Relaxed structures: R-3m GeSb2Te4(0001) on R-3m Bi2Te3(0001)

1 cell of GeSb2Te4(0001) on 1 of Bi2Te3(0001), with [11-20] along [1-210]; the film is strained by +3.1% and +3.1% in the plane and −3.8% along its normal. The learned potential PET-MAD placed the film on the substrate, for up to three pairs of terminations. DFT then relaxed up to 6 Å on each side of the interface, with the rest of the substrate held and the rest of the film rigid, and the same atoms of each slab alone.

The strained slab of R-3m GeSb2Te4(0001) alone (2 Ge, 4 Sb and 8 Te atoms), relaxed in r2SCAN+rVV10:
14
Lattice="4.3932 0 0 -2.1966 3.8046 0 0 0 38.4" pbc="T T F"
Te -2.191 3.803 7.344
Sb 2.154 1.302 8.988
Te 0.006 2.532 10.934
Ge 4.368 0.024 12.578
Te 2.176 1.278 14.232
Sb -0.025 2.559 16.173
Te 4.37 0.016 17.808
Te 2.172 1.281 20.578
Sb -0.027 2.557 22.214
Te 4.372 0.01 24.157
Ge 2.171 1.292 25.811
Te -0.019 2.549 27.442
Sb 4.375 0.022 29.405
Te 2.179 1.28 31.043
